Relaxed structures: F-43m YNiSb(100) on Fm-3m NaI(100)

2 cells of YNiSb(100) on 2 of NaI(100), with [001] along [001]; the film is strained by +1.1% and +1.1% in the plane and −0.3% along its normal. The learned potential PET-MAD placed the film on the substrate, for up to three pairs of terminations. DFT then relaxed up to 6 Å on each side of the interface, with the rest of the substrate held and the rest of the film rigid, and the same atoms of each slab alone.

The interface (12 I, 12 Na, 14 Ni, 14 Sb and 14 Y atoms), relaxed in r2SCAN+rVV10:
66
Lattice="4.512 4.512 0 -4.512 4.512 0 0 0 53.76" pbc="T T F"
I -4.506 4.511 7.338
I 0.006 4.511 7.338
Na -2.249 2.256 7.511
Na -2.249 6.768 7.511
Na -4.5 4.517 10.548
Na 0.012 4.517 10.548
I -2.253 2.257 10.614
I -2.253 6.769 10.614
I 0 0 13.771
Na -2.256 2.256 13.771
Na 2.256 2.256 13.771
I 0 4.512 13.771
Na 0 0 16.961
I -2.256 2.256 16.961
I 2.256 2.256 16.961
Na 0 4.512 16.961
Na -2.227 6.763 20.119
Na 2.204 6.763 20.12
I -0.011 0.033 20.167
I -0.011 4.47 20.167
I -2.104 6.76 23.304
I 2.057 6.759 23.304
Na -0.023 0.201 23.4
Na -0.024 4.294 23.399
Ni -0.027 6.758 25.169
Y -2.181 2.246 26.512
Y 2.128 2.246 26.512
Sb -0.027 4.561 26.516
Sb -0.027 8.954 26.516
Ni -2.283 4.502 28.091
Ni 2.229 4.502 28.09
Sb 2.218 2.245 29.646
Sb 2.24 6.757 29.646
Y -0.027 4.511 29.651
Y 4.485 4.491 29.651
Ni -0.027 2.245 31.214
Ni -0.027 6.757 31.214
Y 2.229 2.245 32.787
Sb -0.027 4.501 32.787
Sb 4.485 4.501 32.787
Y 2.229 6.757 32.787
Ni -2.283 4.501 34.361
Ni 2.229 4.501 34.361
Sb 2.229 2.245 35.934
Y -0.027 4.501 35.934
Y 4.485 4.501 35.934
Sb 2.229 6.757 35.934
Ni -0.027 2.245 37.507
Ni -0.027 6.757 37.507
Y 2.229 2.245 39.08
Sb -0.027 4.501 39.08
Sb 4.485 4.501 39.08
Y 2.229 6.757 39.08
Ni -2.283 4.501 40.653
Ni 2.229 4.501 40.653
Sb 2.229 2.256 42.21
Y -0.033 4.504 42.212
Y 4.493 4.503 42.212
Sb 2.231 6.751 42.21
Ni -0.027 2.248 43.763
Ni -0.027 6.761 43.764
Y 2.232 2.342 45.324
Y 2.23 6.675 45.327
Sb -0.036 4.507 45.379
Sb 4.493 4.509 45.38
Ni -2.283 4.503 46.457

The strained slab of F-43m YNiSb(100) alone (14 Ni, 14 Sb and 14 Y atoms), relaxed in r2SCAN+rVV10:
42
Lattice="4.512 4.512 0 -4.512 4.512 0 0 0 34.56" pbc="T T F"
Ni -0.036 6.754 6.797
Sb -0.037 4.504 7.828
Sb 4.475 4.492 7.828
Y -2.192 2.242 7.878
Y 2.118 2.242 7.878
Ni -2.292 4.498 9.457
Ni 2.219 4.498 9.457
Sb 2.209 2.241 10.995
Y -0.037 4.509 10.993
Y 4.475 4.485 10.993
Sb 2.23 6.753 10.995
Ni -0.036 2.241 12.561
Ni -0.036 6.753 12.561
Y 2.22 2.241 14.134
Sb -0.036 4.497 14.134
Sb 4.476 4.497 14.134
Y 2.22 6.753 14.134
Ni -2.292 4.497 15.707
Ni 2.22 4.497 15.707
Sb 2.22 2.241 17.28
Y -0.036 4.497 17.28
Y 4.476 4.497 17.28
Sb 2.22 6.753 17.28
Ni -0.036 2.241 18.853
Ni -0.036 6.753 18.853
Y 2.22 2.241 20.427
Sb -0.036 4.497 20.427
Sb 4.476 4.497 20.427
Y 2.22 6.753 20.427
Ni -2.292 4.497 22
Ni 2.22 4.497 22
Sb 2.22 2.251 23.556
Y -0.041 4.5 23.558
Y 4.484 4.498 23.559
Sb 2.222 6.746 23.556
Ni -0.036 2.243 25.109
Ni -0.036 6.756 25.11
Y 2.223 2.337 26.671
Sb -0.045 4.502 26.726
Sb 4.484 4.505 26.726
Y 2.221 6.671 26.673
Ni -2.291 4.498 27.803
